Relaxed structures from a DFT study of Sb on Ge's site at the 30° Shockley partial in Ge (Fd-3m)

They can include metastable forms and reference structures, such as a clean host or a free molecule. Learned potentials proposed many of the starting structures, and made any amorphous part.

The defect in the dipole's cell (Ge575Sb, net moment 0.6 μB), relaxed in r2SCAN:
576
Lattice="21.4749 -19.7064 0.976 20.3655 19.7064 -0.8394 0 0 16.0607" pbc="T T T"
Ge 12.516 9.418 -0.333
Ge 28.77 10.257 -0.281
Ge 17.225 6.143 -0.159
Ge 26.489 6.966 -0.19
Ge 26.471 9.415 -0.198
Ge 14.856 10.228 -0.208
Ge 14.888 12.697 -0.181
Ge 21.939 2.859 -0.053
Ge 17.279 3.685 -0.09
Ge 24.24 3.687 -0.081
Ge 24.185 6.141 -0.137
Ge 19.546 6.958 -0.131
Ge 19.527 9.416 -0.145
Ge 21.846 10.234 -0.143
Ge 21.856 12.692 -0.112
Ge 17.225 13.513 -0.118
Ge 24.17 13.514 -0.141
Ge 24.208 15.971 -0.073
Ge 17.291 15.974 -0.034
Ge 19.629 16.807 -0.015
Ge 19.742 -0.418 0.086
Ge 15.199 0.404 0.076
Ge 22.04 0.404 0.062
Ge 12.934 -0.43 0.159
Ge 12.97 -2.9 0.289
Ge 26.882 -2.87 0.265
Ge 29.327 -6.955 0.425
Ge 10.748 -6.3 0.46
Ge 31.664 -6.102 0.534
Ge 10.741 -3.894 0.46
Ge 31.673 -3.608 0.479
Ge 8.411 -7.019 0.584
Ge 6.144 -2.894 0.703
Ge 34.044 -2.844 0.89
Ge 6.204 -0.41 0.877
Ge 3.948 0.428 0.976
Ge 41.307 -0.428 1.113
Ge 39.026 0.418 1.179
Ge 4.233 2.885 1.198
Ge 6.601 3.686 1.277
Ge 34.264 -0.394 1.354
Ge 6.648 6.152 1.367
Ge 34.565 3.776 1.499
Ge 34.586 6.215 1.541
Ge 8.997 6.937 1.581
Ge 11.348 10.263 1.646
Ge 32.264 3.002 1.729
Ge 29.95 7.025 1.679
Ge 29.941 9.461 1.698
Ge 9.6 -0.652 1.795
Ge 11.436 2.808 1.756
Ge 13.754 3.668 1.838
Ge 13.712 6.133 1.751
Ge 27.661 6.162 1.805
Ge 16.041 6.955 1.833
Ge 16.033 9.418 1.813
Ge 25.313 10.229 1.82
Ge 25.315 12.679 1.846
Ge 18.457 2.861 1.941
Ge 25.411 2.867 1.926
Ge 20.768 3.681 1.944
Ge 27.701 3.708 1.865
Ge 20.712 6.136 1.885
Ge 23.024 6.956 1.873
Ge 23.002 9.41 1.861
Ge 18.36 10.234 1.86
Ge 18.38 12.696 1.892
Ge 20.705 13.516 1.907
Ge 30.091 -0.399 2.027
Ge 25.534 0.411 2.025
Ge 20.76 15.975 1.984
Ge 23.08 16.806 1.961
Ge 16.285 -0.42 2.137
Ge 23.239 -0.42 2.062
Ge 11.749 0.383 2.14
Ge 18.584 0.407 2.092
Ge 18.771 -16.816 2.193
Ge 21.092 -15.985 2.169
Ge 21.14 -13.527 2.245
Ge 21.064 -3.692 2.206
Ge 16.42 -2.875 2.226
Ge 23.375 -2.874 2.211
Ge 16.528 -12.683 2.306
Ge 23.466 -12.709 2.261
Ge 16.526 -10.234 2.331
Ge 23.481 -10.248 2.292
Ge 18.838 -9.418 2.29
Ge 25.81 -9.435 2.341
Ge 18.812 -6.965 2.278
Ge 25.797 -6.972 2.32
Ge 14.173 -6.163 2.348
Ge 21.125 -6.148 2.266
Ge 14.128 -3.71 2.294
Ge 28.08 -3.685 2.316
Ge 28.126 -6.151 2.403
Ge 9.583 -3.009 2.435
Ge 30.399 -2.827 2.404
Ge 32.24 0.642 2.356
Ge 30.493 -10.284 2.511
Ge 11.896 -9.455 2.457
Ge 11.882 -7.017 2.481
Ge 32.846 -6.958 2.577
Ge 7.255 -6.215 2.612
Ge 7.278 -3.777 2.656
Ge 35.195 -6.169 2.788
Ge 7.577 0.375 2.801
Ge 35.247 -3.702 2.879
Ge 37.615 -2.898 2.955
Ge 2.838 -0.428 2.978
Ge 0.556 0.416 3.039
Ge 37.9 -0.44 3.172
Ge 35.644 0.402 3.27
Ge 7.801 2.824 3.266
Ge 35.703 2.887 3.447
Ge 10.176 6.077 3.625
Ge 33.429 7.018 3.567
Ge 10.171 3.581 3.69
Ge 31.095 3.89 3.696
Ge 31.092 6.297 3.691
Ge 12.511 6.935 3.731
Ge 12.517 9.418 3.683
Ge 28.785 10.244 3.735
Ge 26.5 6.973 3.822
Ge 26.476 9.423 3.816
Ge 14.854 10.236 3.807
Ge 14.878 12.708 3.834
Ge 14.95 2.853 3.89
Ge 28.867 2.892 3.863
Ge 17.272 3.677 3.928
Ge 24.247 3.686 3.932
Ge 17.218 6.136 3.858
Ge 24.196 6.141 3.877
Ge 19.54 6.955 3.885
Ge 19.527 9.414 3.869
Ge 21.846 10.235 3.872
Ge 21.863 12.693 3.901
Ge 17.218 13.515 3.903
Ge 24.18 13.515 3.872
Ge 24.23 15.973 3.937
Ge 28.899 0.423 3.999
Ge 21.946 2.862 3.961
Ge 17.276 15.976 3.987
Ge 19.612 16.807 4.006
Ge 19.788 -0.415 4.09
Ge 26.635 -0.417 4.076
Ge 15.072 0.401 4.125
Ge 22.084 0.407 4.066
Ge 22.223 -16.818 4.168
Ge 17.638 -15.978 4.224
Ge 24.561 -15.988 4.191
Ge 17.592 -3.696 4.232
Ge 24.555 -3.698 4.241
Ge 19.893 -2.87 4.203
Ge 12.766 -0.456 4.237
Ge 17.673 -13.521 4.292
Ge 24.62 -13.528 4.272
Ge 19.988 -12.701 4.263
Ge 26.96 -12.717 4.34
Ge 19.994 -10.243 4.294
Ge 15.368 -9.419 4.349
Ge 22.314 -9.427 4.296
Ge 15.345 -6.97 4.342
Ge 22.291 -6.969 4.282
Ge 24.613 -6.156 4.311
Ge 17.65 -6.149 4.287
Ge 12.971 -2.903 4.312
Ge 26.869 -2.866 4.281
Ge 13.068 -10.259 4.431
Ge 26.986 -10.248 4.363
Ge 29.335 -6.953 4.437
Ge 29.325 -9.436 4.489
Ge 10.7 -6.17 4.485
Ge 31.673 -6.099 4.542
Ge 10.683 -3.708 4.493
Ge 31.69 -3.605 4.474
Ge 8.406 -7.016 4.602
Ge 6.187 -2.924 4.709
Ge 6.404 -0.459 4.823
Ge 34.079 -2.861 4.884
Ge 4.104 0.407 4.94
Ge 32.312 0.636 4.926
Ge 34.452 -0.426 5.247
Ge 41.236 -0.428 5.169
Ge 38.952 0.415 5.239
Ge 4.256 2.876 5.202
Ge 6.616 3.677 5.273
Ge 6.658 6.147 5.371
Ge 34.587 3.781 5.473
Ge 34.594 6.218 5.546
Ge 32.294 2.991 5.595
Ge 9.003 6.936 5.591
Ge 29.948 7.026 5.734
Ge 29.942 9.461 5.737
Ge 11.347 10.267 5.661
Ge 11.404 2.791 5.786
Ge 13.701 6.121 5.771
Ge 27.658 6.163 5.825
Ge 16.033 6.947 5.849
Ge 16.03 9.412 5.824
Ge 25.311 10.226 5.836
Ge 30.262 -0.372 5.918
Ge 25.408 2.868 5.948
Ge 13.736 3.65 5.859
Ge 27.697 3.71 5.864
Ge 20.714 6.137 5.898
Ge 23.025 6.956 5.883
Ge 23.001 9.409 5.875
Ge 18.36 10.229 5.874
Ge 18.384 12.691 5.902
Ge 25.309 12.675 5.868
Ge 20.71 13.515 5.918
Ge 18.462 2.862 5.953
Ge 20.771 3.682 5.957
Ge 20.768 15.974 5.989
Ge 23.091 16.808 5.966
Ge 16.321 -0.422 6.102
Ge 23.217 -0.42 6.106
Ge 18.61 0.408 6.074
Ge 25.505 0.413 6.076
Ge 18.758 -16.817 6.213
Ge 21.082 -15.984 6.191
Ge 21.061 -3.693 6.224
Ge 16.425 -2.877 6.232
Ge 23.37 -2.874 6.227
Ge 21.135 -13.525 6.263
Ge 16.534 -12.68 6.313
Ge 23.461 -12.703 6.279
Ge 16.528 -10.231 6.345
Ge 23.481 -10.242 6.308
Ge 18.839 -9.417 6.307
Ge 18.81 -6.964 6.298
Ge 25.805 -6.963 6.333
Ge 21.123 -6.148 6.284
Ge 14.134 -3.713 6.315
Ge 28.1 -3.666 6.321
Ge 11.576 0.358 6.263
Ge 11.896 -9.459 6.442
Ge 25.812 -9.428 6.358
Ge 11.886 -7.023 6.443
Ge 14.178 -6.166 6.355
Ge 28.138 -6.137 6.412
Ge 30.432 -2.805 6.396
Ge 30.495 -10.284 6.524
Ge 32.84 -6.954 6.593
Ge 7.247 -6.22 6.634
Ge 9.549 -2.998 6.585
Ge 7.255 -3.784 6.705
Ge 35.186 -6.166 6.811
Ge 35.235 -3.696 6.905
Ge 2.906 -0.425 6.933
Ge 7.392 0.413 6.927
Ge 37.594 -2.891 6.98
Ge 0.622 0.417 7.004
Ge 37.762 -0.422 7.232
Ge 9.53 -0.646 7.26
Ge 35.466 0.451 7.334
Ge 7.765 2.846 7.3
Ge 35.663 2.917 7.464
Ge 10.167 6.082 7.644
Ge 33.433 7.019 7.576
Ge 10.153 3.589 7.712
Ge 31.145 3.716 7.673
Ge 31.137 6.177 7.69
Ge 12.505 6.936 7.748
Ge 12.516 9.419 7.696
Ge 28.769 10.259 7.748
Ge 26.49 6.966 7.838
Ge 26.471 9.415 7.832
Ge 14.856 10.229 7.819
Ge 14.887 12.698 7.841
Ge 29.055 0.45 7.931
Ge 14.965 2.852 7.901
Ge 28.862 2.897 7.866
Ge 17.278 3.685 7.94
Ge 24.24 3.688 7.946
Ge 17.224 6.143 7.872
Ge 24.185 6.141 7.894
Ge 19.545 6.958 7.899
Ge 19.527 9.416 7.886
Ge 21.846 10.234 7.888
Ge 21.855 12.692 7.919
Ge 17.225 13.513 7.91
Ge 24.17 13.514 7.89
Ge 21.939 2.86 7.977
Ge 17.29 15.974 7.99
Ge 24.208 15.971 7.958
Ge 19.628 16.807 8.013
Ge 19.74 -0.418 8.116
Ge 26.751 -0.415 8.051
Ge 15.198 0.404 8.107
Ge 22.037 0.405 8.09
Ge 22.237 -16.818 8.175
Ge 17.62 -15.98 8.242
Ge 24.574 -15.99 8.195
Ge 17.583 -3.693 8.249
Ge 19.885 -2.872 8.219
Ge 12.934 -0.43 8.19
Ge 17.664 -13.521 8.308
Ge 24.627 -13.529 8.279
Ge 19.982 -12.702 8.28
Ge 26.967 -12.725 8.349
Ge 19.995 -10.244 8.309
Ge 22.315 -9.426 8.312
Ge 22.297 -6.967 8.296
Ge 24.62 -6.151 8.323
Ge 17.639 -6.148 8.304
Ge 24.561 -3.691 8.251
Ge 12.97 -2.9 8.32
Ge 26.883 -2.867 8.288
Ge 26.987 -10.253 8.375
Ge 13.051 -10.241 8.446
Ge 15.362 -9.425 8.364
Ge 15.334 -6.976 8.36
Ge 29.324 -9.437 8.502
Ge 29.329 -6.952 8.452
Ge 10.747 -6.3 8.491
Ge 10.741 -3.894 8.491
Ge 31.67 -3.601 8.488
Ge 8.41 -7.018 8.614
Ge 31.665 -6.097 8.56
Ge 6.143 -2.894 8.734
Ge 34.045 -2.857 8.913
Ge 6.204 -0.41 8.909
Ge 3.948 0.428 9.007
Ge 41.309 -0.428 9.138
Ge 39.028 0.419 9.191
Ge 4.233 2.885 9.228
Ge 34.302 -0.408 9.348
Ge 6.601 3.686 9.308
Ge 6.648 6.152 9.397
Ge 34.574 3.78 9.515
Ge 34.588 6.218 9.565
Ge 8.997 6.937 9.611
Ge 32.262 3.035 9.728
Ge 29.952 7.023 9.693
Ge 29.942 9.46 9.723
Ge 11.347 10.265 9.676
Ge 9.6 -0.652 9.827
Ge 11.435 2.809 9.787
Ge 13.712 6.134 9.782
Ge 27.663 6.161 9.833
Ge 16.032 9.42 9.842
Ge 25.313 10.229 9.85
Ge 13.754 3.669 9.868
Ge 27.703 3.706 9.881
Ge 20.711 6.137 9.916
Ge 16.04 6.956 9.863
Ge 23.023 6.956 9.903
Ge 23.002 9.41 9.891
Ge 18.36 10.235 9.89
Ge 18.379 12.696 9.921
Ge 25.315 12.679 9.876
Ge 20.704 13.517 9.937
Ge 30.068 -0.411 10.024
Ge 25.536 0.411 10.035
Ge 18.457 2.861 9.971
Ge 25.411 2.867 9.953
Ge 20.768 3.681 9.974
Ge 20.758 15.975 10.013
Ge 23.079 16.807 9.991
Ge 23.24 -0.421 10.085
Ge 18.584 0.407 10.123
Ge 18.77 -16.816 10.218
Ge 21.091 -15.985 10.198
Ge 21.063 -3.692 10.235
Ge 23.374 -2.874 10.238
Ge 16.285 -0.42 10.167
Ge 11.749 0.383 10.171
Ge 32.235 0.644 10.207
Ge 21.14 -13.526 10.274
Ge 16.531 -12.681 10.333
Ge 23.466 -12.709 10.291
Ge 23.481 -10.248 10.322
Ge 18.838 -9.418 10.32
Ge 18.812 -6.964 10.308
Ge 25.797 -6.971 10.349
Ge 21.125 -6.148 10.295
Ge 14.128 -3.71 10.324
Ge 28.076 -3.686 10.34
Ge 16.42 -2.876 10.256
Ge 16.527 -10.233 10.36
Ge 25.81 -9.435 10.371
Ge 14.173 -6.163 10.377
Ge 28.127 -6.151 10.431
Ge 30.399 -2.832 10.421
Ge 30.493 -10.283 10.54
Ge 11.896 -9.456 10.485
Ge 11.882 -7.018 10.51
Ge 9.583 -3.009 10.466
Ge 32.845 -6.955 10.604
Ge 7.255 -6.215 10.643
Ge 7.278 -3.777 10.687
Ge 35.197 -6.179 10.814
Ge 7.577 0.375 10.832
Ge 35.255 -3.714 10.898
Ge 37.618 -2.9 10.984
Ge 2.835 -0.427 11.008
Ge 0.552 0.416 11.068
Ge 37.918 -0.441 11.189
Ge 35.666 0.413 11.268
Ge 7.801 2.824 11.297
Ge 35.703 2.896 11.47
Ge 33.432 7.017 11.594
Ge 10.171 3.582 11.72
Ge 31.081 3.901 11.7
Ge 10.176 6.077 11.655
Ge 31.09 6.31 11.713
Ge 12.517 9.419 11.713
Ge 12.511 6.935 11.761
Ge 26.501 6.972 11.85
Ge 26.477 9.422 11.846
Ge 14.854 10.235 11.838
Ge 28.787 10.241 11.763
Ge 14.949 2.853 11.92
Ge 28.856 2.899 11.893
Ge 17.218 6.137 11.888
Ge 24.196 6.141 11.907
Ge 19.54 6.955 11.915
Ge 19.526 9.414 11.9
Ge 21.845 10.235 11.902
Ge 14.879 12.707 11.866
Ge 21.862 12.694 11.932
Ge 17.217 13.515 11.934
Ge 24.18 13.515 11.902
Ge 28.873 0.426 11.995
Ge 21.946 2.861 11.99
Ge 17.271 3.677 11.958
Ge 24.247 3.685 11.96
Ge 17.276 15.977 12.019
Ge 24.229 15.974 11.967
Ge 19.612 16.807 12.037
Ge 19.79 -0.415 12.119
Ge 26.613 -0.423 12.095
Ge 22.087 0.407 12.093
Ge 22.222 -16.819 12.197
Ge 24.56 -15.989 12.221
Ge 19.894 -2.87 12.233
Ge 15.073 0.401 12.156
Ge 17.643 -15.977 12.253
Ge 17.674 -13.519 12.32
Ge 24.62 -13.528 12.302
Ge 19.99 -12.701 12.292
Ge 19.994 -10.243 12.323
Ge 22.313 -9.428 12.326
Ge 22.29 -6.97 12.312
Ge 24.612 -6.159 12.34
Ge 17.651 -6.149 12.317
Ge 17.592 -3.695 12.263
Ge 24.551 -3.7 12.27
Ge 12.972 -2.903 12.342
Ge 26.865 -2.871 12.307
Ge 12.766 -0.456 12.268
Ge 26.959 -12.718 12.37
Ge 26.985 -10.248 12.393
Ge 15.369 -9.419 12.378
Ge 15.345 -6.97 12.372
Ge 13.069 -10.258 12.46
Ge 29.325 -9.437 12.519
Ge 29.334 -6.953 12.467
Ge 10.7 -6.171 12.515
Ge 10.684 -3.709 12.523
Ge 31.686 -3.605 12.497
Ge 8.407 -7.018 12.632
Ge 31.675 -6.102 12.574
Ge 6.187 -2.924 12.74
Ge 34.092 -2.906 12.917
Ge 6.402 -0.459 12.854
Ge 4.101 0.407 12.971
Sb 32.308 0.613 12.957
Ge 41.232 -0.427 13.2
Ge 4.255 2.876 13.232
Ge 34.622 -0.499 13.289
Ge 38.946 0.416 13.273
Ge 6.615 3.677 13.303
Ge 6.657 6.147 13.401
Ge 34.621 3.8 13.511
Ge 34.601 6.237 13.579
Ge 9.002 6.936 13.622
Ge 32.291 3.14 13.656
Ge 11.346 10.265 13.692
Ge 11.404 2.791 13.817
Ge 13.701 6.121 13.802
Ge 29.948 7.023 13.766
Ge 29.942 9.46 13.767
Ge 13.736 3.65 13.889
Ge 27.692 3.713 13.898
Ge 20.714 6.137 13.928
Ge 27.656 6.165 13.855
Ge 16.033 6.948 13.879
Ge 23.026 6.955 13.914
Ge 16.029 9.413 13.856
Ge 23.001 9.409 13.905
Ge 18.359 10.23 13.905
Ge 25.311 10.226 13.866
Ge 18.384 12.691 13.934
Ge 25.309 12.675 13.897
Ge 20.709 13.515 13.948
Ge 30.09 -0.447 13.985
Ge 18.462 2.862 13.983
Ge 25.404 2.868 13.978
Ge 20.772 3.682 13.987
Ge 20.767 15.974 14.021
Ge 23.091 16.808 13.996
Ge 16.323 -0.422 14.132
Ge 23.217 -0.421 14.136
Ge 18.612 0.408 14.104
Ge 25.506 0.412 14.108
Ge 18.758 -16.818 14.245
Ge 21.082 -15.985 14.221
Ge 21.134 -13.526 14.294
Ge 16.543 -12.673 14.345
Ge 23.46 -12.706 14.31
Ge 23.479 -10.245 14.338
Ge 18.841 -9.415 14.337
Ge 18.811 -6.962 14.328
Ge 21.124 -6.147 14.314
Ge 14.134 -3.714 14.345
Ge 21.061 -3.692 14.254
Ge 16.425 -2.877 14.263
Ge 23.371 -2.874 14.258
Ge 11.576 0.358 14.293
Ge 16.53 -10.226 14.376
Ge 25.809 -9.434 14.389
Ge 25.798 -6.97 14.364
Ge 14.179 -6.166 14.386
Ge 28.131 -6.152 14.444
Ge 28.08 -3.684 14.353
Ge 30.423 -2.86 14.441
Ge 11.897 -9.46 14.473
Ge 11.887 -7.024 14.473
Ge 30.494 -10.285 14.555
Ge 32.84 -6.956 14.628
Ge 9.549 -2.998 14.614
Ge 7.248 -6.221 14.664
Ge 7.255 -3.785 14.735
Ge 35.188 -6.175 14.848
Ge 35.241 -3.708 14.955
Ge 37.597 -2.892 15.015
Ge 2.902 -0.425 14.964
Ge 0.617 0.417 15.037
Ge 7.391 0.413 14.956
Ge 9.529 -0.646 15.29
Ge 37.769 -0.423 15.277
Ge 7.764 2.846 15.33
Ge 35.475 0.457 15.42
Ge 35.667 2.924 15.512
Ge 33.434 7.021 15.614
Ge 10.152 3.588 15.743
Ge 10.167 6.081 15.675
Ge 31.134 6.19 15.734
Ge 31.132 3.73 15.763
Ge 12.505 6.935 15.778
Ge 14.965 2.852 15.931
Ge 28.85 2.903 15.903
Ge 29.029 0.458 16.026
Ge 26.733 -0.418 16.097
Ge 22.236 -16.818 16.206
Ge 24.573 -15.991 16.225
Ge 17.626 -15.979 16.276
Ge 17.665 -13.519 16.342
Ge 24.626 -13.53 16.31
Ge 19.984 -12.702 16.311
Ge 19.995 -10.243 16.34
Ge 22.315 -9.426 16.343
Ge 22.296 -6.967 16.327
Ge 17.64 -6.148 16.335
Ge 17.584 -3.693 16.28
Ge 24.559 -3.693 16.284
Ge 19.886 -2.872 16.25
Ge 26.966 -12.726 16.379
Ge 26.986 -10.255 16.406
Ge 15.363 -9.425 16.396
Ge 15.334 -6.975 16.391
Ge 24.619 -6.153 16.355
Ge 13.051 -10.239 16.478
Ge 29.324 -9.439 16.534
